Relaxed surfaces of AgAlO2 (Pna21)

Miller indices refer to the conventional cell with roughly a = 5.4 Å, b = 7.0 Å, c = 5.4 Å. A slab's termination, or an adsorbate's site, needn't be the most stable one. Unless it was free, the lattice is the bulk crystal's, which may come from another functional.

A (100) slab with OH added as an adsorbate (8 Ag, 8 Al, 1 H and 17 O atoms, net moment 1 μB), relaxed in r2SCAN with the first 20 atoms held:
34
Lattice="5.4171 0 0 0 6.97 0 0 0 23.805" pbc="T T F"
O 5.059 1.112 5.949
Ag 2.845 0.847 6.301
O 4.498 3.953 6.372
Ag 5.229 6.042 6.353
O 1.752 2.912 6.634
Al 2.849 4.194 6.728
Al 0.04 2.524 6.833
O 2.326 5.69 7.349
O 5.093 2.354 8.583
Al 2.715 6.182 9.009
Ag 2.751 2.629 9.213
O 4.421 6.542 9.162
Ag 5.389 4.487 9.425
O 1.729 0.586 9.452
Al 0.01 0.938 9.584
O 2.348 4.781 10.023
O 5.057 1.296 11.282
Al 2.718 4.423 11.721
Ag 2.681 1.002 11.88
O 4.438 4.071 11.853
O 1.723 3.051 12.136
Ag 5.385 6.157 12.216
Al 0.018 2.681 12.298
O 2.346 5.853 12.704
O 5.053 2.24 13.953
Al 2.589 6.1 14.456
O 4.346 6.378 14.694
Ag 5.263 4.332 14.828
O 1.624 0.494 15.004
Al 5.323 0.869 15.04
Ag 2.681 2.572 15.181
O 2.02 4.593 15.206
O 4.588 1.655 16.446
H 4.336 1.171 17.234

A (100) slab (8 Ag, 8 Al and 16 O atoms), relaxed in HSE06+D4 with the first 20 atoms held:
32
Lattice="5.4171 0 0 0 6.97 0 0 0 23.805" pbc="T T F"
O 5.059 1.112 5.949
Ag 2.845 0.847 6.301
O 4.498 3.953 6.372
Ag 5.229 6.042 6.353
O 1.752 2.912 6.634
Al 2.849 4.194 6.728
Al 0.04 2.524 6.833
O 2.326 5.69 7.349
O 5.093 2.354 8.583
Al 2.715 6.182 9.009
Ag 2.751 2.629 9.213
O 4.421 6.542 9.162
Ag 5.389 4.487 9.425
O 1.729 0.586 9.452
Al 0.01 0.938 9.584
O 2.348 4.781 10.023
O 5.057 1.296 11.282
Al 2.718 4.423 11.721
Ag 2.681 1.002 11.88
O 4.438 4.071 11.853
O 1.714 3.055 12.122
Ag 0.045 6.104 12.053
Al 0.012 2.702 12.28
O 2.372 5.845 12.691
O 5.057 2.219 13.941
Al 2.742 6.011 14.433
Al 0.144 0.711 14.533
O 4.451 6.415 14.608
O 1.783 0.466 14.889
Ag 2.583 2.55 14.876
Ag 0.143 4.368 15.008
O 2.344 4.593 15.296

A (100) slab with OH added as an adsorbate (8 Ag, 8 Al, 1 H and 17 O atoms, net moment 1 μB), relaxed in HSE06+D4 with the first 20 atoms held:
34
Lattice="5.4171 0 0 0 6.97 0 0 0 23.805" pbc="T T F"
O 5.059 1.112 5.949
Ag 2.845 0.847 6.301
O 4.498 3.953 6.372
Ag 5.229 6.042 6.353
O 1.752 2.912 6.634
Al 2.849 4.194 6.728
Al 0.04 2.524 6.833
O 2.326 5.69 7.349
O 5.093 2.354 8.583
Al 2.715 6.182 9.009
Ag 2.751 2.629 9.213
O 4.421 6.542 9.162
Ag 5.389 4.487 9.425
O 1.729 0.586 9.452
Al 0.01 0.938 9.584
O 2.348 4.781 10.023
O 5.057 1.296 11.282
Al 2.718 4.423 11.721
Ag 2.681 1.002 11.88
O 4.438 4.071 11.853
Ag 5.4 6.143 12.122
O 1.723 3.06 12.161
Al 0.018 2.683 12.28
O 2.344 5.848 12.695
O 5.044 2.265 13.942
Al 2.621 6.137 14.414
O 4.372 6.377 14.659
Ag 5.348 4.361 14.762
O 1.628 0.504 14.946
Al 5.331 0.879 15.002
Ag 2.674 2.555 15.108
O 2.063 4.62 15.199
O 4.627 1.639 16.426
H 4.399 1.142 17.208

A (113) slab (28 Ag, 28 Al and 56 O atoms), relaxed in r2SCAN with the first 43 atoms held:
112
Lattice="8.8138 0 0 1.0918 13.8976 0 0 0 25.9447" pbc="T T F"
O 8.259 5.254 10.857
O 0.819 10.397 10.91
O 7.158 11.848 11.007
Ag 3.116 12.822 10.975
Al 6.532 5.453 11.151
O 2.483 2.266 11.41
O 5.765 3.891 11.434
Al 8.885 11.921 11.355
Ag 3.488 4.553 11.533
O 7.642 1.73 11.637
Al 5.852 10.943 11.769
Ag 0.569 3.493 11.982
O 6.351 9.283 12.093
Ag 2.733 9.954 12.189
O 1.171 7.004 12.346
Al 6.264 2.503 12.4
O 4.957 1.326 12.52
O 6.33 6.468 12.573
Ag 8.628 8.893 12.637
O 3.856 7.919 12.67
Al 3.23 1.524 12.814
Al 5.584 7.993 13.018
O 9.087 12.235 13.073
O 3.555 13.86 13.097
Ag 0.186 0.624 13.196
O 5.432 11.699 13.3
Al 2.55 7.014 13.432
Ag 7.173 13.461 13.645
O 3.049 5.354 13.756
Ag 8.245 6.025 13.852
O 6.683 3.076 14.009
Al 4.054 12.472 14.063
O 3.029 2.54 14.235
O 2.747 11.295 14.183
O 0.554 3.991 14.333
Ag 5.326 4.965 14.3
Al 1.02 11.493 14.477
Al 2.282 4.064 14.681
O 5.785 8.306 14.736
O 9.067 9.931 14.76
Ag 6.79 10.593 14.859
O 2.13 7.77 14.963
Al 8.062 3.085 15.095
Ag 5.568 1.43 7.401
O 0.748 5.234 7.457
O 3.734 5.71 7.609
Ag 4.507 7.661 7.621
Ag 8.197 6.98 7.803
Ag 7.818 4.205 7.894
O 5.033 9.666 7.891
Ag 7.051 9.873 7.86
O 9.062 10.071 8.038
O 5.864 3.47 8.066
O 5.936 12.632 8.205
O 3.163 11.896 8.333
Al 2.201 5.171 8.353
Al 4.324 13.128 8.445
Ag 9.597 12.077 8.487
Al 4.739 4.657 8.603
O 3.084 3.644 8.926
O 3.088 0.816 8.988
Al 3.886 10.383 9.009
O 6.687 0.452 9.266
O 0.526 1.962 9.334
O 2.673 9.186 9.336
Al 7.119 12.764 9.414
Al 0.947 9.341 9.496
Al 2.211 2.215 9.634
O 5.532 5.839 9.729
O 8.866 7.882 9.889
Ag 6.493 8.12 9.863
Ag 5.017 2.009 10.039
O 2.094 5.88 9.959
Al 8.149 1.017 10.127
Ag 3.814 7.413 10.355
O 4.58 11.033 10.546
O 9.718 13.204 10.467
Al 0.676 6.469 10.756
Ag 3.823 9.461 15.104
O 8.513 1.422 15.376
Ag 5.123 2.257 15.379
Al 0.756 8.556 15.746
O 4.457 12.898 15.698
Ag 1.921 1.066 15.918
O 9.646 12.503 15.889
O 7.182 13.891 15.861
O 8.212 7.461 15.953
Al 7.771 0.115 16.329
Al 6.496 7.801 16.27
O 2.796 4.07 16.407
O 7.553 3.979 16.536
O 5.784 6.268 16.738
Al 5.707 13.55 16.742
Ag 0.455 5.552 16.854
O 4.001 1.285 17.137
Al 6.089 4.657 17.131
O 6.262 9.303 17.205
Ag 3.065 5.965 17.341
O 1.15 9.385 17.257
Ag 8.307 11.109 17.355
Ag 2.584 12.653 17.496
Al 3.443 2.914 17.724
Al 5.342 10.653 17.686
O 6.118 12.166 17.791
Al 2.682 9.141 17.96
O 3.66 10.575 18.01
O 7.909 0.352 18.056
O 5.071 3.644 18.057
Ag 6.484 1.924 18.333
O 3.338 7.676 18.374
Ag 0.788 1.453 18.505
O 2.268 2.706 18.935

A (112) slab (20 Ag, 20 Al and 40 O atoms), relaxed in r2SCAN with the first 31 atoms held:
80
Lattice="8.8138 0 0 -2.2101 10.1066 0 0 0 25.5575" pbc="T T F"
O 6.683 2.16 10.703
Ag 5.326 4.071 10.68
O 0.554 3.116 10.873
O 2.13 6.947 10.872
Ag 3.871 8.743 10.923
O 3.029 1.668 11.015
Al 2.282 3.245 11.204
Al 0.752 7.835 11.498
Al 8.062 2.348 11.773
O -0.554 6.694 11.81
Al 6.532 6.938 12.067
Ag 4.943 1.442 12.35
O 8.561 0.764 12.366
O 5.765 5.444 12.603
Ag 3.488 6.113 12.592
O 2.483 3.837 12.847
Ag 2.024 0.47 12.967
O 1.171 8.665 12.99
O 7.642 3.346 13.159
Ag 0.569 5.141 13.209
O 3.856 9.621 13.16
O 6.33 8.173 13.302
Al 5.584 9.75 13.49
Al 6.264 4.234 13.784
O 4.957 3.092 14.096
Al 2.55 8.853 14.06
Al 3.23 3.337 14.354
Ag -0.569 7.947 14.636
O 3.049 7.269 14.653
O 2.463 1.843 14.89
Ag 0.186 2.512 14.879
O -0.452 3.876 6.885
Al 6.943 4.048 7.744
Ag 0.867 2.609 7.764
O 5.835 2.76 8.015
Ag -0.117 7.233 8.011
O 6.75 8.212 7.977
Ag 3.647 3.242 8.196
O 1.402 5.908 8.298
Ag 2.941 8.655 8.31
Al -1.965 9.905 8.279
O 1.724 0.73 8.445
O 7.544 0.46 8.609
O 6.468 5.424 8.644
O 4.037 6.812 8.615
Al 5.76 6.995 8.873
O 4.688 0.51 9.108
Al 6.21 1.447 9.132
Al 2.669 6.024 9.443
Al 3.025 0.493 9.694
Ag -0.115 4.968 9.784
O 3.072 4.399 10.089
O 0.325 9.038 10.299
O 5.833 7.495 10.568
Ag -1.807 9.489 10.801
Ag 5.274 6.741 14.894
O 7.924 0.297 15.093
O 7.008 5.226 15.091
O 1.967 9.774 15.416
O 2.882 4.56 15.59
Al 2.791 0.532 16.029
Al 2.512 6.236 16.013
O -0.777 9.528 16.237
O 0.764 6.535 16.304
Al -0.784 5.614 16.531
Al 6.418 10.065 16.651
Ag 4.838 4.315 16.936
Ag 3.47 9.66 16.953
O -0.136 4.111 17.164
O 3.733 6.572 17.3
Ag 1.981 3.002 17.405
O 6.83 6.403 17.549
Al 5.332 7.198 17.517
O 5.426 8.896 17.534
O -0.202 1.394 17.628
O 3.008 0.88 17.741
Ag 0.764 8.434 17.703
Al 7.745 2.821 17.775
Ag 4.663 1.902 18.185
O 6.21 3.187 18.362

A (120) slab (16 Ag, 16 Al and 32 O atoms), relaxed in r2SCAN with the first 23 atoms held:
64
Lattice="5.4171 0 0 0 12.8448 0 0 0 26.2224" pbc="T T F"
O 4.432 10.928 11.095
Ag 2.729 1.019 11.305
Al 2.728 7.351 11.333
Al 2.728 10.566 11.328
O 5.088 3.698 11.446
Ag 2.729 4.155 11.422
O 4.432 7.288 11.759
O 1.724 7.055 12.742
Ag 0.02 10.188 13.079
O 2.379 10.645 13.055
Ag 0.02 0.479 13.196
Al 0.019 3.777 13.173
Al 0.019 6.992 13.168
O 1.724 3.415 13.406
O 2.379 0.644 13.622
O 5.088 5.385 13.806
O 4.432 2.615 14.022
Ag 2.729 5.551 14.233
Al 2.728 2.253 14.255
Ag 2.729 8.687 14.349
Al 2.728 11.883 14.26
O 5.088 8.23 14.374
O 4.432 11.819 14.687
O 2.455 1.629 7.083
O 1.713 7.204 7.514
Al 0.053 7.533 7.625
Ag 3.753 0.179 7.747
Ag 1.064 0.278 7.675
Ag 0.13 4.199 7.655
O 4.856 9.102 7.671
O 2.319 4.414 7.759
O 4.414 6.245 8.006
Ag 2.759 9.333 8.207
Al 2.697 6.005 8.323
Al 2.694 2.829 8.365
O 5.181 11.852 8.584
O 4.366 2.751 8.881
Ag 0.368 9.311 9.632
O 1.706 2.525 9.815
O 2.411 6.133 10.091
Al 0.002 2.453 10.233
Ag 0.031 5.773 10.219
Al 0.041 12.105 10.304
O 1.724 11.781 10.608
O 2.286 8.962 10.766
O 5.075 0.869 10.938
Ag 0.257 2.066 15.658
O 1.714 11.606 15.714
O 2.413 2.322 15.971
Ag 0.191 4.982 16.125
Al 5.366 8.231 16.139
Al 5.406 11.519 16.143
O 1.611 7.72 16.561
O 5.07 9.878 16.726
O 4.349 6.958 16.839
Al 2.728 6.44 16.883
Ag 2.783 9.86 16.87
Ag 2.764 0.117 17.281
O 2.293 4.831 17.333
O 5.142 12.82 17.39
Al 2.672 3.09 17.549
O 4.327 2.757 17.995
Al 0.07 1.524 18.116
O 1.65 2.003 18.526
